Relaxed surfaces of HIn2Nb3S6 (P-3c1)

Miller indices refer to the conventional cell with roughly a = 5.8 Å, c = 16.4 Å. A slab's termination, or an adsorbate's site, needn't be the most stable one. Unless it was free, the lattice is the bulk crystal's, which may come from another functional.

A (0001) slab (2 H, 4 In, 6 Nb and 12 S atoms), relaxed in r2SCAN+rVV10:
24
Lattice="5.7857 0 0 -2.8928 5.0105 0 0 0 30.5847" pbc="T T F"
In 0 3.34 7.422
S 3.828 0.006 9.455
S 0.984 1.693 9.455
S 3.867 3.312 9.455
H 0 0 11.05
Nb -0.965 1.676 11.051
Nb 1.924 3.337 11.051
Nb -0.959 5.009 11.051
S 3.83 0.001 12.645
S 0.979 1.693 12.645
S 3.87 3.316 12.645
In 2.893 1.67 14.736
In 0 3.34 15.849
S -0.977 1.694 17.94
S 1.914 3.317 17.94
S -0.937 5.009 17.94
H 0 0 19.535
Nb 3.852 0.002 19.534
Nb 0.968 1.674 19.534
Nb 3.858 3.335 19.534
S -0.974 1.698 21.129
S 1.909 3.318 21.129
S -0.935 5.005 21.129
In 2.893 1.67 23.163

A (10-12) slab (6 H, 12 In, 18 Nb and 36 S atoms), relaxed in r2SCAN+rVV10 with the first 28 atoms held:
72
Lattice="5.7857 0 0 0 19.5964 0 0 0 27.4632" pbc="T T F"
S 4.808 5.226 11.462
S 3.87 15.025 11.462
S 1.915 8.795 11.696
S 0.978 18.593 11.696
Nb 0.967 6.586 12.292
Nb 1.926 16.384 12.292
S 1.955 4.36 12.917
S 0.937 14.159 12.917
S 4.808 7.965 13.091
S 3.871 17.763 13.091
In 2.893 1.702 13.279
In 0 11.501 13.279
H 0 5.729 13.732
Nb 3.851 5.729 13.732
H 2.893 15.528 13.732
Nb 4.827 15.528 13.732
In 2.893 9.757 14.184
In 0 19.555 14.184
S 4.808 3.494 14.372
S 3.871 13.293 14.372
S 1.955 7.099 14.546
S 0.937 16.897 14.546
Nb 0.967 4.873 15.171
Nb 1.926 14.671 15.171
S 1.915 2.664 15.767
S 0.978 12.462 15.767
S 4.808 6.233 16.002
S 3.87 16.031 16.002
S 3.971 0.518 6.556
S 4.707 10.316 6.556
H 2.199 7.925 8.006
H 0.694 17.724 8.006
Nb 3.681 9.129 8.193
Nb 4.997 18.928 8.193
In 3.174 2.313 8.33
In 5.505 12.112 8.33
S 4.87 7.019 8.536
S 3.809 16.817 8.536
S 0.984 0.724 8.854
S 1.909 10.522 8.854
In 5.764 4.271 9.054
In 2.914 14.07 9.054
Nb 1.03 8.315 9.519
Nb 1.863 18.113 9.519
S 1.947 6.107 10.056
S 0.946 15.906 10.056
S 4.84 9.719 10.226
S 3.839 19.517 10.226
Nb 3.855 7.464 10.858
Nb 4.824 17.262 10.858
Nb 3.855 3.995 16.606
Nb 4.824 13.793 16.606
S 4.84 1.74 17.237
S 3.839 11.538 17.237
S 1.947 5.352 17.407
S 0.946 15.15 17.407
Nb 1.03 3.144 17.944
Nb 1.863 12.942 17.944
In 5.764 7.188 18.409
In 2.914 16.986 18.409
S 1.909 0.937 18.61
S 0.984 10.735 18.61
S 4.87 4.44 18.927
S 3.809 14.238 18.927
In 3.174 9.146 19.133
In 5.505 18.944 19.133
Nb 3.681 2.33 19.271
Nb 4.997 12.128 19.271
H 2.199 3.534 19.458
H 0.694 13.332 19.458
S 4.707 1.143 20.907
S 3.971 10.941 20.907

A (11-23) slab (8 H, 16 In, 24 Nb and 48 S atoms), relaxed in r2SCAN+rVV10 with the first 48 atoms held:
96
Lattice="10.021 0 0 5.0105 18.945 0 0 0 27.1628" pbc="T T F"
In 3.34 7.945 11.247
Nb 3.335 12.109 11.227
Nb 6.686 12.109 11.227
Nb 10.021 12.113 11.219
S 8.328 10.259 11.34
S 11.715 10.259 11.34
S 5.01 10.24 11.376
H 5.011 2.417 11.653
S 3.317 0.553 11.792
S 6.704 0.553 11.792
S 10.021 0.572 11.756
In 11.691 15.834 12.058
In 8.351 16.755 12.533
S 5.011 13.073 12.835
S 8.327 13.091 12.799
S 11.714 13.091 12.799
H 10.021 11.227 12.939
S 10.021 3.404 13.216
S 3.317 3.386 13.252
S 6.704 3.385 13.252
In 1.67 5.699 13.344
Nb 1.675 1.535 13.365
Nb 5.011 1.531 13.372
Nb 8.346 1.535 13.365
In 8.351 6.62 13.819
Nb 5.011 10.788 13.791
Nb 8.346 10.784 13.798
Nb 11.696 10.784 13.798
S 3.317 8.934 13.911
S 6.704 8.934 13.911
S 10.021 8.915 13.947
H 10.021 1.092 14.224
S 10.021 18.192 14.328
S 6.704 18.173 14.364
S 13.338 18.173 14.364
In 6.681 14.509 14.63
In 13.361 15.43 15.104
S 10.021 11.748 15.407
S 3.317 11.766 15.371
S 6.704 11.766 15.371
H 5.011 9.902 15.51
S 1.693 2.06 15.823
S 5.011 2.079 15.787
S 8.327 2.06 15.823
Nb 3.335 0.21 15.936
Nb 6.686 0.21 15.936
Nb 10.021 0.206 15.944
In 6.681 4.374 15.916
H 10.011 13.881 7.642
S 3.282 11.57 8.712
S 6.746 11.577 8.674
S 10.014 11.442 8.838
Nb 5.02 13.324 8.808
Nb 8.445 13.319 8.797
Nb 11.578 13.305 8.782
S 4.963 1.873 9.142
In 8.314 18.708 9.052
S 8.355 1.949 9.163
S 1.693 1.981 9.199
In 6.768 8.829 9.58
In 13.303 18.351 9.758
S 13.284 14.444 10.135
S 6.741 14.453 10.159
S 4.999 4.641 10.34
S 10.012 14.425 10.294
H 5.011 12.516 10.42
S 8.297 4.673 10.51
Nb 6.676 2.821 10.741
S 1.658 4.728 10.719
Nb 3.31 2.865 10.78
Nb 10.026 2.871 10.81
In 6.474 6.308 11.548
In 3.547 6.012 15.614
S 8.363 7.591 16.444
Nb 10.016 9.448 16.353
Nb 3.345 9.498 16.422
Nb 6.711 9.455 16.383
S 11.745 7.646 16.653
H 10.021 18.748 16.743
S 5.022 7.679 16.823
S 5.019 16.84 16.869
S 8.29 16.811 17.004
S 11.769 16.821 17.027
In 11.75 12.913 17.405
In 3.253 3.491 17.583
S 8.328 10.338 17.963
S 5.058 10.446 18.021
S 11.687 10.37 18
In 6.717 12.556 18.11
S 10.028 0.877 18.325
Nb 6.586 17.945 18.366
Nb 10.011 17.94 18.355
Nb 13.475 17.959 18.381
S 3.275 0.742 18.489
S 6.739 0.749 18.451
H 5.02 17.383 19.521

A (10-10) slab (6 H, 12 In, 18 Nb and 36 S atoms), relaxed in r2SCAN+rVV10 with the first 32 atoms held:
72
Lattice="5.7857 0 0 0 16.8404 0 0 0 29.8118" pbc="T T F"
S 3.83 2.617 12.401
H 0 4.21 12.401
Nb 1.934 4.21 12.401
S 3.83 5.803 12.401
S 1.955 11.037 12.401
H 0 12.63 12.401
Nb 3.851 12.63 12.401
S 1.955 14.223 12.401
In 2.893 0.518 14.071
S 0.978 2.617 14.094
Nb 4.819 4.21 14.076
S 0.978 5.803 14.094
In 2.893 8.938 14.071
S 4.808 11.037 14.094
Nb 0.967 12.63 14.076
S 4.808 14.223 14.094
S 3.87 2.617 15.718
Nb 1.926 4.21 15.736
S 3.871 5.803 15.718
In 0 7.902 15.741
S 1.915 11.037 15.718
Nb 3.86 12.63 15.736
S 1.915 14.223 15.718
In 0 16.323 15.741
S 0.937 2.617 17.411
H 2.893 4.21 17.411
Nb 4.827 4.21 17.411
S 0.937 5.803 17.411
S 4.848 11.037 17.411
Nb 0.959 12.63 17.411
H 2.893 12.63 17.411
S 4.848 14.223 17.411
H 2.955 4.208 7.232
S 0.759 2.599 7.291
S 0.756 5.823 7.301
Nb 4.812 4.205 7.642
S 1.966 11.124 8.918
In 0.057 0.611 8.969
Nb 1.912 4.208 8.962
In 0.055 7.793 8.987
S 1.978 14.256 8.987
S 3.777 2.586 9.152
S 3.776 5.829 9.151
Nb 3.76 12.673 9.359
In 2.775 9.04 10.385
In 2.754 16.256 10.621
S 0.968 2.653 10.671
Nb 4.778 4.211 10.737
S 0.967 5.765 10.669
S 4.852 10.994 10.733
Nb 0.943 12.655 10.683
S 4.86 14.31 10.77
S 3.819 2.531 19.042
Nb 1.95 4.185 19.128
S 3.826 5.846 19.079
S 1.926 11.076 19.143
Nb 3.9 12.629 19.075
S 1.924 14.187 19.141
In 0.139 0.585 19.191
In 0.118 7.8 19.427
Nb 4.919 4.167 20.453
S 4.903 11.012 20.661
S 4.901 14.254 20.66
S 0.914 2.584 20.825
In 2.837 9.048 20.824
In 2.836 16.229 20.842
S 0.927 5.716 20.894
Nb 0.981 12.633 20.85
Nb 3.867 12.635 22.17
S 2.137 11.017 22.511
S 2.134 14.241 22.521
H 5.723 12.633 22.58

A (11-20) slab (8 H, 16 In, 24 Nb and 48 S atoms), relaxed in r2SCAN+rVV10 with the first 48 atoms held:
96
Lattice="10.021 0 0 0 16.8404 0 0 0 29.2441" pbc="T T F"
Nb 1.675 4.21 12.209
Nb 5.011 4.21 12.217
Nb 8.346 4.21 12.209
S 1.694 11.037 12.198
S 5.01 11.037 12.238
S 8.328 11.037 12.198
S 1.693 14.223 12.198
S 5.011 14.223 12.238
S 8.327 14.223 12.198
In 3.34 0.518 13.176
H 0 4.21 13.176
In 6.681 7.902 13.176
In 3.34 8.938 13.176
H 0 12.63 13.176
In 6.681 16.323 13.176
S 5.01 2.617 14.113
S 5.011 5.803 14.113
Nb 1.675 12.63 14.143
Nb 5.011 12.63 14.134
Nb 8.346 12.63 14.143
S 1.694 2.617 14.153
S 8.328 2.617 14.154
S 1.693 5.803 14.154
S 8.327 5.803 14.153
Nb 0 4.21 15.11
Nb 3.335 4.21 15.101
Nb 6.686 4.21 15.101
S 0 11.037 15.131
S 3.317 11.037 15.091
S 6.704 11.037 15.091
S 0 14.223 15.131
S 3.317 14.223 15.091
S 6.704 14.223 15.091
In 8.351 0.518 16.068
H 5.011 4.21 16.068
In 1.67 7.902 16.068
In 8.351 8.938 16.068
H 5.011 12.63 16.068
In 1.67 16.323 16.068
S 0 2.617 17.006
S 3.317 2.617 17.046
S 6.704 2.617 17.046
S 0 5.803 17.006
S 3.317 5.803 17.046
S 6.704 5.803 17.046
Nb 0 12.63 17.027
Nb 3.335 12.63 17.036
Nb 6.686 12.63 17.036
H 0 12.63 7.252
Nb 1.574 12.624 8.53
Nb 5.011 12.63 8.546
Nb 8.447 12.637 8.53
S 3.278 11.02 9.239
S 6.756 11.008 9.212
S 6.743 14.241 9.239
S 3.265 14.252 9.212
S 10.014 10.963 9.383
S 0.007 14.298 9.383
H 5.011 12.63 10.347
In 8.418 8.671 10.518
In 1.603 16.589 10.518
In 8.365 0.716 11.002
In 1.656 7.705 11.002
S 0.02 2.698 11.089
S 6.697 2.765 11.101
S 3.325 5.655 11.101
S 10.001 5.722 11.089
Nb 0 12.63 11.223
Nb 3.324 12.635 11.237
Nb 6.697 12.625 11.237
S 3.331 2.583 11.292
S 6.69 5.837 11.292
Nb 1.687 4.205 18.007
Nb 5.011 4.21 18.021
Nb 8.334 4.215 18.007
S 8.342 11.003 17.952
S 1.679 14.257 17.952
S 1.686 11.185 18.143
S 8.335 14.076 18.143
In 3.354 9.136 18.242
S 5.031 11.118 18.155
S 4.99 14.142 18.155
In 6.667 16.125 18.242
In 3.408 0.251 18.726
In 6.613 8.169 18.726
H 0 4.21 18.897
S 5.003 2.542 19.861
S 5.018 5.878 19.861
S 1.746 2.588 20.032
S 8.289 2.6 20.005
S 1.732 5.821 20.005
S 8.275 5.832 20.032
Nb 0 4.21 20.698
Nb 3.436 4.217 20.714
Nb 6.585 4.203 20.714
H 5.011 4.21 21.992
